Relaxed surfaces of SnTi3O8 (C2/m)

Miller indices refer to the conventional cell with roughly a = 15.5 Å, b = 3.8 Å, c = 12.5 Å, beta = 118.0°. A slab's termination, or an adsorbate's site, needn't be the most stable one. Unless it was free, the lattice is the bulk crystal's, which may come from another functional.

A (100) slab (32 O, 4 Sn and 12 Ti atoms), relaxed in r2SCAN with the first 18 atoms held:
48
Lattice="3.7744 0 0 0 12.5832 0 0 0 27.0567" pbc="T T F"
O 0 6.445 11.026
Ti 1.887 3.346 11.083
Ti 1.887 6.306 11.555
O 0 9.333 11.568
O 1.887 11.498 11.59
O 1.887 1.751 11.838
Sn 1.887 9.567 12.102
O 1.887 4.72 12.341
O 1.887 7.579 12.946
O 1.887 9.891 14.111
O 1.887 0.167 14.715
Sn 1.887 7.903 14.954
O 1.887 3.136 15.219
O 1.887 5.972 15.466
O 0 8.137 15.489
Ti 1.887 11.165 15.502
Ti 1.887 1.541 15.974
O 0 11.025 16.03
O 0 0.942 7.434
O 0 3.951 7.944
Sn 0 11.762 8.38
O 0 6.943 8.474
O 0 9.78 8.54
Ti 0 2.285 8.665
O 1.887 11.84 8.856
Ti 0 5.289 9.202
O 1.887 2.209 9.275
Ti 0 8.367 9.639
O 1.887 5.195 9.769
O 0 0.472 10.082
O 1.887 8.274 10.262
O 0 3.491 10.521
Ti 1.887 0.364 10.652
Ti 1.887 4.523 16.404
O 0 1.396 16.536
O 1.887 9.196 16.795
O 0 4.415 16.974
O 1.887 12.275 17.288
Ti 0 9.103 17.418
O 1.887 2.677 17.781
Ti 0 12.181 17.855
O 1.887 5.63 18.2
Ti 0 2.602 18.391
O 0 7.69 18.517
O 0 10.527 18.582
Sn 0 5.708 18.677
O 0 0.936 19.113
O 0 3.945 19.622

A (40-1) slab (48 O, 6 Sn and 18 Ti atoms), relaxed in r2SCAN with the first 34 atoms held:
72
Lattice="3.7744 0 0 1.8872 22.3646 0 0 0 28.3549" pbc="T T F"
Ti 1.887 4.494 11.573
O 1.887 17.539 11.775
Ti 1.887 1.487 12.024
O 1.887 9.092 12.07
O 1.887 14.556 12.193
O 1.887 6.184 12.358
O 1.887 11.648 12.481
Ti 1.887 19.253 12.527
O 1.887 3.202 12.776
Ti 1.887 16.246 12.978
O 3.774 19.301 13.148
O 1.887 0.423 13.397
Ti 1.887 13.282 13.422
O 3.774 16.266 13.553
Sn 1.887 10.008 13.886
O 3.774 13.309 13.968
O 1.887 20.718 14.03
O 3.774 10.392 14.325
O 1.887 17.801 14.387
Sn 3.774 21.102 14.469
O 1.887 14.844 14.802
Ti 3.774 17.828 14.933
O 1.887 8.323 14.958
O 1.887 11.81 15.206
Ti 3.774 14.864 15.377
O 1.887 5.544 15.579
Ti 3.774 11.857 15.828
O 3.774 19.462 15.874
O 1.887 2.561 15.997
O 3.774 16.555 16.162
Ti 1.887 7.258 16.331
O 3.774 22.018 16.285
O 3.774 13.572 16.58
Ti 1.887 4.252 16.782
O 3.774 9.899 7.229
O 3.774 7.109 7.953
O 3.774 4.123 8.374
Ti 3.774 8.96 8.529
O 3.774 1.113 8.794
Ti 3.774 5.835 9.131
O 1.887 9.046 9.357
Ti 3.774 2.796 9.564
O 1.887 5.878 9.754
O 3.774 10.828 10.102
O 1.887 2.845 10.193
Sn 1.887 22.088 10.204
O 3.774 7.415 10.615
Sn 1.887 10.589 10.704
O 3.774 22.233 10.668
O 3.774 4.435 10.991
Ti 1.887 7.385 11.076
O 1.887 20.259 11.08
O 3.774 1.402 11.487
O 3.774 7.344 16.868
Ti 1.887 1.361 17.279
O 3.774 10.851 17.275
O 3.774 4.31 17.364
O 3.774 1.33 17.74
O 1.887 8.877 17.687
Sn 3.774 20.522 17.65
O 1.887 5.9 18.161
Sn 3.774 9.022 18.151
O 1.887 20.282 18.253
O 1.887 2.868 18.601
Ti 3.774 5.95 18.791
O 3.774 22.065 18.998
Ti 3.774 2.911 19.224
O 3.774 7.632 19.561
Ti 1.887 22.15 19.826
O 3.774 4.622 19.981
O 3.774 1.637 20.402
O 1.887 21.211 21.126
